Relaxed structures from a DFT study of NH adsorbed on bare monoclinic ZrO2(-111)

They can include metastable forms and reference structures, such as a clean host or a free molecule. Learned potentials proposed many of the starting structures, and made any amorphous part.

A slab (HNO72Zr36), relaxed in r2SCAN+rVV10 with the first 36 atoms held:
110
Lattice="11.9703 0 0 -4.9808 11.1149 0 0 0 26" pbc="T T F"
O 8.003 3.232 5
O 2.352 6.937 5
O -3.298 10.642 5
O 10.682 0.442 5.446
O 5.032 4.147 5.446
O -0.619 7.852 5.446
O 4.436 0.532 5.537
O -1.214 4.237 5.537
O 5.106 7.942 5.537
O 8.232 0.659 5.926
Zr 9.528 2.347 5.899
O 2.582 4.364 5.926
Zr 3.877 6.052 5.899
O -3.069 8.069 5.926
Zr -1.773 9.757 5.899
O 1.8 2.027 6.142
O 8.12 5.732 6.142
O 2.47 9.437 6.142
Zr 3.832 2.599 6.155
Zr -1.819 6.304 6.155
Zr 4.501 10.009 6.155
Zr 6.307 0.128 6.431
Zr 0.589 0.353 6.428
Zr 0.657 3.833 6.431
Zr 6.909 4.058 6.428
Zr 6.976 7.538 6.431
Zr 1.258 7.763 6.428
O 5.876 2.143 6.948
O 0.226 5.848 6.948
O 6.546 9.553 6.948
O -0.562 2.257 7.149
O 5.758 5.962 7.149
O 0.108 9.667 7.149
O 8.593 3.098 7.498
O 2.943 6.803 7.498
O -2.708 10.508 7.498
O 3.77 2.953 8.142
O -1.875 6.665 8.136
O 4.446 10.364 8.136
O 6.695 0.213 8.509
O 1.047 3.919 8.513
O 7.36 7.627 8.512
O 0.246 0.308 8.736
O 6.559 4.01 8.739
O 0.909 7.712 8.74
Zr 5.545 2.066 9.034
Zr 6.21 9.476 9.046
Zr -0.102 5.772 9.053
O 4.254 0.468 9.2
O -1.399 4.177 9.192
O 4.922 7.881 9.223
Zr -0.278 2.293 9.287
Zr 6.04 6.001 9.312
Zr 0.392 9.695 9.29
Zr 8.617 3.619 9.512
Zr 2.962 7.299 9.53
Zr -2.68 11.022 9.515
O 9.742 1.725 9.609
O 4.085 5.417 9.598
O -1.561 9.129 9.61
Zr 8.45 0.13 9.748
Zr 2.79 3.844 9.776
Zr -2.856 7.531 9.75
O 1.778 1.896 10.088
O 8.097 5.602 10.071
O 2.457 9.297 10.074
O 7.3 1.988 10.288
O 1.639 5.687 10.306
O -4.006 9.392 10.294
O 4.569 2.923 10.658
O -1.109 6.626 10.664
O 5.241 10.364 10.661
O -0.25 2.823 11.311
O 6.048 6.461 11.339
O 0.421 10.201 11.308
O -2.391 11.044 11.65
O 8.902 3.645 11.651
O 3.28 7.327 11.667
O 8.12 0.068 11.843
O 2.493 3.771 11.891
O -3.197 7.468 11.86
Zr 1.438 1.858 12.378
Zr 7.713 2.07 12.364
Zr 7.715 5.559 12.399
Zr 2.119 9.246 12.368
Zr -3.616 9.485 12.364
Zr 2.016 5.802 12.455
Zr 4.566 3.17 12.627
Zr -1.16 7.01 12.636
O 0.858 7.599 12.563
Zr 5.187 10.752 12.635
O 0.234 0.189 12.65
O 6.559 3.836 12.737
O 5.773 1.482 12.833
Zr -1.189 3.568 12.905
O 0.107 5.262 12.906
O 6.435 8.983 12.903
Zr -0.524 10.903 12.911
Zr 5.128 7.345 12.968
O 9.569 1.679 13.273
O 4.033 5.245 13.284
O -1.75 9.069 13.277
O 3.989 9.239 13.347
O 3.325 1.699 13.374
O -2.347 5.456 13.356
O 0.346 2.687 13.806
O 6.663 6.408 13.833
O 1.015 10.044 13.809
N 3.46 6.302 14.145
H 3.509 5.946 15.097
